Relaxed structures: Ca3Au on amorphous HfO2

The learned potential PET-MAD made the oxide and the electrode by melting and quenching. DFT then relaxed the atoms toward forces of 0.1 eV/Å.

A periodic stack of oxide and electrode (Au8Ca25Hf42O84), relaxed in r2SCAN:
159
Lattice="10.5 0 0 0 10.5 0 0 0 25.4149" pbc="T T T"
O 5.799 3.799 0.113
O 4.814 9.361 0.154
Hf 1.486 0.168 0.491
O 9.841 0.449 0.484
O 8.272 5.381 0.573
Hf 4.691 5.565 0.57
Hf 8.194 3.416 0.728
Hf 1.052 7.141 0.735
O 3.217 7.106 0.721
Hf 7.819 7.382 0.965
O 5.771 1.262 1.13
Hf 4.152 2.69 1.224
O 5.835 7.093 1.411
O 10.148 3.084 1.554
O 2.155 3.228 1.767
O 2.75 9.646 1.839
Hf 4.385 8.547 2.049
O 0.613 5.703 2.214
O 4.499 4.562 2.301
O 0.536 8.253 2.31
O 1.066 0.689 2.422
Hf 9.597 1.088 2.467
O 7.856 2.515 2.481
O 8.488 7.795 2.761
O 7.953 10.483 2.951
O 4.408 2.148 3.132
O 5.23 9.938 3.124
Hf 6.288 1.24 3.168
Hf 0.982 3.853 3.344
Hf 1.605 9.478 3.58
Hf 10.11 6.857 3.659
O 3.454 8.133 3.846
O 7.266 5.262 3.911
O 9.956 2.372 4.187
O 2.466 5.198 4.153
O 10.136 10.191 4.24
Hf 4.091 3.944 4.262
O 10.032 4.947 4.438
O 2.272 2.805 4.614
O 6.41 2.814 4.617
Hf 8.042 9.202 4.622
Hf 8.305 3.755 4.752
O 1.058 7.669 4.827
O 6.287 8.168 4.889
O 2.679 10.432 4.999
O 6.521 0.214 5.1
Hf 4.652 9.499 5.166
O 8.743 7.343 5.254
O 4.757 5.596 5.402
Hf 6.727 6.28 5.464
Hf 2.801 6.733 5.51
Hf 9.839 1.033 5.843
Hf 2.805 1.62 6.182
O 4.373 2.977 6.152
O 8.318 2.266 6.331
Hf 6.052 1.78 6.402
O 7.97 4.887 6.419
O 3.96 8.129 6.427
O 8.733 9.969 6.417
O 4.508 0.475 6.642
O 0.886 1.504 6.929
Ca 9.759 6.321 7.03
Ca 4.395 4.49 7.941
Au 1.93 5.955 8.16
Ca 7.929 3.582 8.502
Ca 4.14 8.106 8.619
Ca 8.016 9.939 8.583
Ca 1.044 2.77 8.892
Ca 4.927 1.306 9.957
Au 10.117 5.283 9.962
Ca 0.707 8.146 10.043
Ca 7.395 6.899 10.68
Au 7.77 1.52 10.979
Ca 2.396 5.226 11.378
Au 8.91 9.38 11.384
Ca 0.419 0.958 12.277
Ca 8.735 3.911 12.472
Ca 3.652 8.601 13
Ca 4.935 3.224 13.345
Ca 10.196 7.706 13.665
Ca 7.551 0.132 13.793
Au 3.607 5.789 14.283
Au 9.565 2.118 14.843
Ca 1.243 4.091 15.018
Ca 6.377 6.857 15.236
Au 6.822 2.639 15.513
Ca 1.117 0.262 16.037
Au 9.133 9.037 16.187
Ca 4.95 0.476 16.588
Ca 2.865 7.229 16.819
Ca 4.328 3.854 17.08
Ca 9.25 6.016 17.483
Ca 8.544 1.335 17.72
O 1.076 7.039 18.289
O 1.205 0.069 18.42
O 3.933 1.847 18.528
O 3.548 5.541 18.646
Hf 0.005 8.903 18.724
Ca 7.049 8.77 18.976
Hf 1.518 5.236 19.066
O 8.925 7.536 19.078
O 1.395 2.986 19.584
Hf 5.246 5.874 19.615
O 9.078 10.22 19.621
Hf 2.348 1.166 19.707
O 7.904 2.219 19.702
O 5.886 3.931 19.731
O 10.021 5.079 19.667
Hf 5.614 1.891 19.756
O 5.35 7.856 20.401
O 6.303 10.46 20.518
O 0.333 8.193 20.648
O 2.618 9.503 20.647
O 7.314 5.907 20.688
Hf 9.337 6.757 20.898
O 4.072 1.143 21.038
Hf 7.781 3.897 21.022
Hf 8.16 0.668 21.105
O 1.938 5.057 21.139
Hf 4.548 9.566 21.297
Hf 0.634 3.418 21.44
O 1.604 1.545 21.646
O 4.66 5.704 21.584
O 6.694 2.297 21.771
O 7.931 8.139 21.798
O 9.386 2.202 21.939
O 9.483 4.87 22.085
Hf 1.335 8.814 22.248
Hf 6.267 6.8 22.409
Hf 3.121 5.205 22.819
O 4.152 3.352 22.876
O 6.981 4.625 22.872
O 2.499 7.25 22.897
O 10.143 7.242 22.866
O 5.313 8.627 22.957
O 3.06 9.95 23.079
O 10.33 9.974 23.062
O 7.856 0.053 23.168
Hf 3.017 1.607 23.155
O 1.693 3.636 23.223
Hf 5.991 3.015 23.538
Hf 8.754 8.691 23.609
O 5.102 1.108 23.662
Hf 9.482 1.365 23.917
O 4.743 6.366 24.045
O 7.627 6.889 24.005
Hf 9.359 5.63 24.054
Hf 3.706 8.265 24.274
O 0.99 1.594 24.389
O 9.596 3.527 24.517
O 7.577 1.986 24.733
Hf 6.289 0.151 24.935
O 0.736 5.514 24.902
O 1.672 8.844 24.964
O 3.182 4.402 25.2
O 3.096 1.465 25.374
Hf 1.204 3.564 25.351
O 9.676 7.533 25.353
O 7.576 9.123 25.365

A periodic stack of oxide and electrode (Au8Ca25Hf42O84), relaxed in r2SCAN:
159
Lattice="10.5 0 0 0 10.5 0 0 0 25.6836" pbc="T T T"
Hf 6.087 1.483 0.277
O 2.203 0.203 0.431
Hf 5.778 6.456 0.44
Hf 8.612 9.179 0.374
Hf 8.419 4.066 0.629
O 10.117 7.83 0.722
O 4.746 10.35 0.977
O 2.377 2.744 1.182
O 1.756 5.238 1.154
O 7.342 0.195 1.284
O 2.068 8.052 1.319
O 7.16 8.088 1.251
O 4.452 5.08 1.482
O 7.153 5.274 1.649
O 0.012 2.037 1.807
O 4.682 7.824 1.802
O 4.952 2.252 1.882
O 9.67 9.993 1.986
Hf 3.182 0.906 2.135
O 9.652 4.598 2.176
Hf 3.138 6.537 2.294
Hf 1.043 3.746 2.545
Hf 6.002 9.388 2.529
Hf 8.741 1.151 2.563
Hf 0.399 8.473 2.613
O 1.8 10.023 3.024
Hf 4.965 3.875 3.078
O 1.296 6.74 3.296
O 3.018 4.541 3.508
Hf 8.133 5.62 3.503
O 9.234 7.343 3.54
O 4.467 10.446 3.531
O 2.201 1.958 3.716
O 7.415 0.107 3.778
O 6.05 5.319 3.906
O 5.831 8.38 4.271
O 9.629 1.413 4.433
O 0.836 4.107 4.608
O 3.634 6.856 4.585
O 8.783 4.331 4.741
O 10.463 9.251 4.677
Hf 1.18 0.354 4.763
O 4.693 2.962 4.829
Hf 1.823 6.011 5.09
O 7.632 6.666 5.427
Hf 4.587 9.635 5.433
Hf 2.7 3.131 5.475
Hf 5.591 6.604 5.503
Hf 9.272 7.826 5.556
Hf 7.892 0.524 5.725
O 7.425 2.513 5.854
Hf 9.67 2.988 5.865
O 2.682 10.166 5.891
O 1.146 1.974 6.156
O 0.391 6.82 6.241
O 5.892 0.349 6.358
O 2.469 4.836 6.549
O 8.228 9.208 6.561
Hf 5.647 2.904 6.674
O 5.698 4.914 6.797
O 5.095 8.137 6.764
O 9.237 1.32 7.068
O 3.719 2.332 7.059
Ca 2.148 1.2 8.102
Ca 0.786 5.515 8.13
Ca 6.552 9.235 8.139
Ca 6.834 5.21 8.768
Ca 8.904 1.835 9.207
Au 0.897 3.287 10.038
Ca 9.856 8.795 10.518
Ca 5.463 1.966 10.665
Ca 3.148 4.999 11.043
Ca 9.458 5.101 11.481
Ca 6.254 7.686 11.451
Au 7.551 10.433 11.512
Au 6.07 4.692 12.026
Ca 1.039 1.611 12.413
Ca 2.065 8.005 13.245
Ca 7.667 2.479 13.741
Ca 5.229 10.188 13.733
Ca 4.202 3.744 14.366
Ca 9.211 9.661 14.393
Ca 7.02 6.195 14.65
Ca 0.449 5.005 14.964
Au 10.217 2.02 15.216
Ca 2.294 0.594 16.028
Au 5.363 1.503 15.971
Au 0.777 8.38 16.095
Au 8.456 4.04 16.201
Ca 3.166 7.029 16.82
Au 5.97 6.626 17.366
Ca 6.375 9.66 17.557
Ca 9.13 6.529 17.779
Ca 5.922 3.557 18.053
Ca 9.134 1.521 18.215
O 2.322 0.585 18.265
Ca 1.411 3.697 18.581
Hf 1.332 9.318 18.812
O 2.884 7.965 18.953
O 3.752 3.253 19.149
O 7.744 0.007 19.237
O 10.175 7.957 19.383
O 4.948 9.951 19.386
O 7.495 2.71 19.63
O 10.334 10.494 19.611
Hf 3.679 1.171 19.7
Hf 4.664 8.044 19.814
O 8.635 5.304 19.858
O 6.962 8.041 19.864
O 10.33 2.624 19.962
O 1.939 5.177 20.353
O 5.068 5.855 20.434
Hf 6.548 1.102 20.485
Hf 8.791 9.217 20.473
O 2.205 10.155 20.646
Hf 0.296 6.415 20.698
Hf 3.669 4.372 20.773
Hf 7.088 6.293 20.78
Hf 8.796 3.51 21.044
Hf 0.669 1.124 21.23
O 2.465 2.353 21.251
O 4.722 0.962 21.59
O 8.969 7.31 21.582
O 1.349 7.679 21.712
O 4.324 8.475 21.775
O 10.226 4.862 21.908
O 7.223 9.985 21.877
O 9.707 10.292 22.009
O 7.394 2.191 22.165
O 7.512 4.813 22.266
O 4.542 3.601 22.416
Hf 2.491 9.111 22.485
O 9.979 2.354 22.612
O 6.577 7.218 22.585
O 1.75 0.486 22.993
Hf 3.53 1.647 23.086
Hf 5.844 9.075 23.193
Hf 8.432 0.76 23.269
Hf 8.421 6.702 23.494
Hf 6.191 3.96 23.627
Hf 0.469 4.131 23.624
O 4.021 10.072 23.817
O 2.08 5.262 24.175
O 8.306 8.52 24.186
O 6.726 0.206 24.349
O 1.985 2.751 24.268
O 10.144 5.963 24.335
O 2.105 8.251 24.333
O 4.649 2.422 24.7
O 4.963 5.083 24.718
O 7.417 5.499 24.832
O 7.283 2.846 24.935
O 5.3 8.028 24.86
O 9.604 0.483 25.004
O 10.099 3.386 25.248
Hf 1.235 6.801 25.42
Hf 3.239 4.259 25.504
Hf 0.785 1.554 25.612
Hf 3.586 8.877 25.676
